Relaxed structures from a DFT study of Mo on Ir's site at the 1/2⟨110⟩ edge dislocation in Ir (Fm-3m)

They can include metastable forms and reference structures, such as a clean host or a free molecule. Learned potentials proposed many of the starting structures, and made any amorphous part.

The defect in the perfect supercell (Ir287Mo), relaxed in PBEsol with the first 48 atoms held:
288
Lattice="21.6691 0 0 10.8345 19.9043 0 0 0 9.383" pbc="T T T"
Ir 5.417 6.635 0
Ir 8.126 6.635 0
Ir 10.835 6.635 0
Ir 13.543 6.635 0
Ir 9.48 2.212 0.782
Ir 17.606 8.846 0.782
Ir 20.315 8.846 0.782
Ir 23.023 8.846 0.782
Ir 20.315 15.481 0.782
Ir 8.126 4.423 1.564
Ir 10.835 4.423 1.564
Ir 18.96 11.058 1.564
Ir 21.669 11.058 1.564
Ir 9.48 0 2.346
Ir 6.772 6.635 2.346
Ir 9.48 6.635 2.346
Ir 12.189 6.635 2.346
Ir 20.315 13.27 2.346
Ir 16.252 8.846 3.128
Ir 18.96 8.846 3.128
Ir 21.669 8.846 3.128
Ir 24.378 8.846 3.128
Ir 9.48 4.423 3.91
Ir 20.315 11.058 3.91
Ir 5.417 6.635 4.692
Ir 8.126 6.635 4.692
Ir 10.835 6.635 4.692
Ir 13.543 6.635 4.692
Ir 9.48 2.212 5.473
Ir 17.606 8.846 5.473
Ir 20.315 8.846 5.473
Ir 23.023 8.846 5.473
Ir 20.315 15.481 5.473
Ir 8.126 4.423 6.255
Ir 10.835 4.423 6.255
Ir 18.96 11.058 6.255
Ir 21.669 11.058 6.255
Ir 9.48 0 7.037
Ir 6.772 6.635 7.037
Ir 9.48 6.635 7.037
Ir 12.189 6.635 7.037
Ir 20.315 13.27 7.037
Ir 16.252 8.846 7.819
Ir 18.96 8.846 7.819
Ir 21.669 8.846 7.819
Ir 24.378 8.846 7.819
Ir 9.48 4.423 8.601
Ir 20.315 11.058 8.601
Ir 2.706 0 0
Ir 5.418 0.001 0.001
Ir 8.127 0.001 0
Ir 10.834 0 0
Ir 13.542 0.002 0.001
Ir 16.254 -0.001 0
Ir 16.251 6.636 0
Ir 18.961 6.635 0
Ir 21.668 6.635 0.001
Ir 24.378 6.636 0
Ir 8.127 13.272 0
Ir 10.833 13.272 0
Ir 13.541 13.271 -0.001
Ir 18.961 13.27 0
Ir 21.669 13.269 0
Ir 24.377 13.269 -0.001
Ir 27.088 13.271 -0.001
Ir 1.364 2.228 0.786
Ir 4.065 2.212 0.782
Ir 6.773 2.212 0.783
Ir 12.188 2.212 0.782
Ir 14.896 2.212 0.782
Ir 17.596 2.228 0.786
Ir 20.314 2.209 0.78
Ir 6.771 8.845 0.782
Ir 9.48 8.846 0.781
Ir 12.189 8.845 0.782
Ir 14.897 8.846 0.782
Ir 25.732 8.846 0.782
Ir 9.48 15.493 0.775
Ir 12.188 15.481 0.782
Ir 14.896 15.482 0.78
Ir 17.607 15.481 0.782
Ir 23.023 15.481 0.781
Ir 25.733 15.482 0.78
Ir 28.441 15.481 0.782
Ir 2.71 4.425 1.565
Ir 5.418 4.424 1.564
Ir 13.542 4.424 1.564
Ir 16.25 4.425 1.565
Ir 18.961 4.425 1.563
Ir 21.668 4.425 1.563
Ir 8.125 11.057 1.564
Ir 10.835 11.057 1.564
Ir 13.543 11.058 1.564
Ir 16.252 11.057 1.563
Ir 24.377 11.057 1.563
Ir 27.086 11.058 1.563
Ir 10.826 17.694 1.551
Ir 13.541 17.694 1.562
Ir 16.254 17.692 1.566
Ir 18.961 17.693 1.564
Ir 21.668 17.693 1.564
Ir 24.375 17.693 1.565
Ir 27.087 17.693 1.561
Ir 29.802 17.693 1.551
Ir 1.353 0 2.343
Ir 4.061 -0.001 2.345
Ir 6.772 0 2.346
Ir 12.188 0 2.346
Ir 14.899 -0.001 2.344
Ir 17.607 0 2.342
Ir 20.314 -0.001 2.348
Ir 4.062 6.633 2.346
Ir 14.898 6.633 2.346
Ir 17.606 6.636 2.346
Ir 20.315 6.634 2.348
Ir 23.024 6.636 2.346
Ir 12.187 13.272 2.346
Ir 14.898 13.269 2.345
Ir 17.606 13.27 2.346
Ir 23.024 13.27 2.345
Ir 25.731 13.269 2.345
Ir 28.443 13.271 2.345
Ir 9.48 13.254 2.358
Ir 2.709 2.211 3.129
Ir 5.417 2.211 3.128
Ir 8.126 2.211 3.127
Ir 10.834 2.212 3.128
Ir 13.543 2.211 3.128
Ir 16.251 2.211 3.129
Ir 18.959 2.21 3.124
Ir 21.67 2.21 3.124
Ir 5.418 8.847 3.128
Ir 8.126 8.846 3.127
Ir 10.835 8.845 3.128
Ir 13.543 8.847 3.127
Ir 10.834 15.485 3.129
Ir 13.542 15.482 3.126
Ir 16.252 15.482 3.127
Ir 18.96 15.481 3.127
Ir 21.669 15.481 3.127
Ir 24.378 15.481 3.127
Ir 27.087 15.482 3.126
Ir 29.796 15.484 3.128
Ir 4.064 4.423 3.911
Ir 6.772 4.423 3.91
Ir 12.189 4.423 3.91
Ir 14.897 4.423 3.91
Ir 17.606 4.423 3.909
Ir 20.315 4.424 3.908
Ir 23.023 4.422 3.909
Ir 6.772 11.059 3.91
Ir 9.48 11.057 3.911
Ir 12.189 11.058 3.91
Ir 14.898 11.058 3.909
Ir 17.606 11.058 3.909
Ir 23.023 11.058 3.909
Ir 25.731 11.058 3.909
Ir 12.208 17.692 3.91
Ir 14.902 17.693 3.91
Ir 17.609 17.693 3.91
Ir 20.315 17.693 3.91
Ir 23.02 17.693 3.909
Ir 25.728 17.692 3.909
Ir 28.421 17.693 3.909
Ir 31.149 17.693 3.91
Ir 2.708 -0.001 4.693
Ir 5.418 0 4.692
Ir 8.126 0 4.692
Ir 10.835 0 4.692
Ir 13.543 -0.001 4.692
Ir 16.252 -0.001 4.693
Ir 16.252 6.634 4.692
Ir 18.96 6.636 4.692
Ir 21.669 6.635 4.692
Ir 24.377 6.634 4.692
Ir 8.125 13.271 4.695
Ir 10.836 13.271 4.696
Ir 13.544 13.27 4.69
Ir 16.252 13.27 4.691
Ir 18.961 13.27 4.691
Ir 21.669 13.27 4.692
Ir 24.378 13.27 4.691
Ir 27.086 13.27 4.69
Ir 10.833 19.901 4.691
Ir 29.796 19.901 4.691
Ir 1.352 2.21 5.474
Ir 4.064 2.212 5.475
Ir 6.771 2.212 5.474
Ir 12.189 2.211 5.473
Ir 14.896 2.212 5.475
Ir 17.608 2.209 5.473
Ir 20.315 2.227 5.462
Ir 6.771 8.845 5.473
Ir 9.48 8.847 5.471
Ir 12.189 8.845 5.473
Ir 14.896 8.848 5.474
Ir 25.733 8.849 5.474
Ir 9.481 15.482 5.471
Ir 12.188 15.481 5.477
Ir 14.896 15.482 5.475
Ir 17.607 15.481 5.473
Ir 23.023 15.481 5.473
Ir 25.734 15.482 5.475
Ir 28.442 15.481 5.477
Ir 2.709 4.423 6.256
Ir 5.418 4.424 6.256
Ir 13.543 4.423 6.256
Ir 16.252 4.423 6.256
Ir 18.96 4.424 6.255
Ir 21.67 4.424 6.255
Ir 8.127 11.056 6.256
Ir 10.834 11.056 6.256
Ir 13.545 11.056 6.255
Ir 16.253 11.057 6.255
Ir 24.377 11.057 6.255
Ir 27.085 11.057 6.255
Ir 10.828 17.693 6.268
Ir 13.542 17.692 6.259
Ir 16.254 17.693 6.254
Ir 18.962 17.693 6.255
Ir 21.668 17.693 6.256
Ir 24.376 17.693 6.253
Ir 27.088 17.692 6.258
Ir 29.803 17.692 6.268
Ir 1.354 0 7.037
Ir 4.062 -0.001 7.04
Ir 6.772 0.001 7.038
Ir 12.188 0 7.037
Ir 14.899 -0.001 7.04
Ir 17.607 0 7.038
Ir 4.063 6.635 7.037
Ir 14.898 6.635 7.037
Ir 17.606 6.636 7.037
Ir 20.315 6.635 7.038
Ir 23.024 6.636 7.037
Ir 9.48 13.272 7.039
Ir 12.199 13.253 7.033
Ir 14.899 13.27 7.037
Ir 17.607 13.269 7.037
Ir 23.022 13.269 7.037
Ir 25.73 13.269 7.037
Ir 28.431 13.253 7.033
Ir 31.149 19.893 7.044
Ir 2.707 2.211 7.82
Ir 5.418 2.212 7.82
Ir 8.126 2.212 7.819
Ir 10.834 2.212 7.819
Ir 13.543 2.212 7.82
Ir 16.253 2.21 7.82
Ir 18.962 2.209 7.819
Ir 21.668 2.209 7.82
Ir 5.417 8.845 7.819
Ir 8.127 8.846 7.819
Ir 10.834 8.846 7.819
Ir 13.544 8.845 7.819
Ir 10.828 15.492 7.823
Ir 13.541 15.482 7.819
Ir 16.253 15.479 7.819
Ir 18.961 15.481 7.819
Ir 21.668 15.481 7.819
Ir 24.377 15.48 7.819
Ir 27.089 15.481 7.819
Ir 29.802 15.492 7.822
Ir 4.063 4.423 8.601
Ir 6.772 4.423 8.601
Ir 12.188 4.423 8.601
Ir 14.898 4.423 8.601
Ir 17.606 4.425 8.6
Ir 20.315 4.42 8.6
Ir 23.023 4.425 8.6
Ir 6.772 11.056 8.602
Ir 9.48 11.061 8.602
Ir 12.189 11.056 8.602
Ir 14.897 11.058 8.601
Ir 17.607 11.058 8.601
Ir 23.023 11.058 8.601
Ir 25.732 11.058 8.601
Ir 12.175 17.693 8.601
Ir 14.914 17.693 8.6
Ir 17.606 17.692 8.601
Ir 20.315 17.693 8.601
Ir 23.024 17.693 8.601
Ir 25.716 17.693 8.602
Ir 28.454 17.693 8.601
Mo 31.149 17.692 8.601
Ir 16.252 13.27 9.382
Ir 10.827 19.894 9.38
Ir 29.802 19.893 9.38
